Relaxed surfaces of NbRh (P4/mmm)

Miller indices refer to the conventional cell with roughly a = 2.8 Å, c = 3.8 Å. A slab's termination, or an adsorbate's site, needn't be the most stable one. Unless it was free, the lattice is the bulk crystal's, which may come from another functional.

A (101) slab (7 Nb and 7 Rh atoms), relaxed in r2SCAN:
14
Lattice="2.8488 0 0 0 4.7899 0 0 0 28.5211" pbc="T T F"
Nb 0 0.048 7.482
Rh 1.424 2.4 7.47
Rh 1.424 0.625 9.669
Nb 0 3.027 9.683
Nb 0 1.436 11.955
Rh 1.424 3.82 11.985
Rh 1.424 2.102 14.261
Nb 0 4.497 14.261
Rh 1.424 0.384 16.536
Nb 0 2.767 16.566
Nb 0 1.177 18.838
Rh 1.424 3.578 18.852
Nb 0 4.156 21.039
Rh 1.424 1.804 21.051

A (100) slab (5 Nb and 5 Rh atoms), relaxed in r2SCAN with the first 4 atoms held:
10
Lattice="2.8488 0 0 0 3.8506 0 0 0 27.5997" pbc="T T F"
Rh 1.424 1.925 11.663
Nb 0 0 13.088
Rh 1.424 1.925 14.512
Nb 0 0 15.936
Nb 0 0 7.583
Rh 1.424 1.925 8.784
Nb 0 0 10.261
Rh 1.424 1.925 17.352
Nb 0 0 18.861
Rh 1.424 1.925 20.049

A (112) slab (11 Nb and 11 Rh atoms), relaxed in r2SCAN:
22
Lattice="4.0288 0 0 0 5.5731 0 0 0 28.6984" pbc="T T F"
Rh 0 2.807 7.522
Nb 0 0.061 7.593
Rh 2.014 1.153 8.64
Nb 2.014 3.909 8.825
Rh 0 5.38 10.11
Nb 0 2.584 10.204
Nb 2.014 1.191 11.539
Rh 2.014 3.99 11.571
Nb 0 5.337 12.95
Rh 0 2.537 12.974
Rh 2.014 1.078 14.349
Nb 2.014 3.865 14.349
Nb 0 2.393 15.749
Rh 0 5.193 15.724
Rh 2.014 3.74 17.127
Nb 2.014 0.966 17.159
Nb 0 5.145 18.495
Rh 0 2.35 18.589
Nb 2.014 3.82 19.874
Rh 2.014 1.003 20.058
Nb 0 2.095 21.105
Rh 0 4.923 21.176

A (110) slab (8 Nb and 8 Rh atoms), relaxed in r2SCAN:
16
Lattice="3.8506 0 0 0 4.0288 0 0 0 28.8809" pbc="T T F"
Nb 0 0 7.498
Rh 1.925 2.014 7.467
Rh 1.925 0 9.391
Nb 0 2.014 9.425
Nb 0 0 11.411
Rh 1.925 2.014 11.415
Rh 1.925 0 13.428
Nb 0 2.014 13.446
Nb 0 0 15.435
Rh 1.925 2.014 15.453
Rh 1.925 0 17.466
Nb 0 2.014 17.47
Nb 0 0 19.456
Rh 1.925 2.014 19.49
Rh 1.925 0 21.414
Nb 0 2.014 21.383
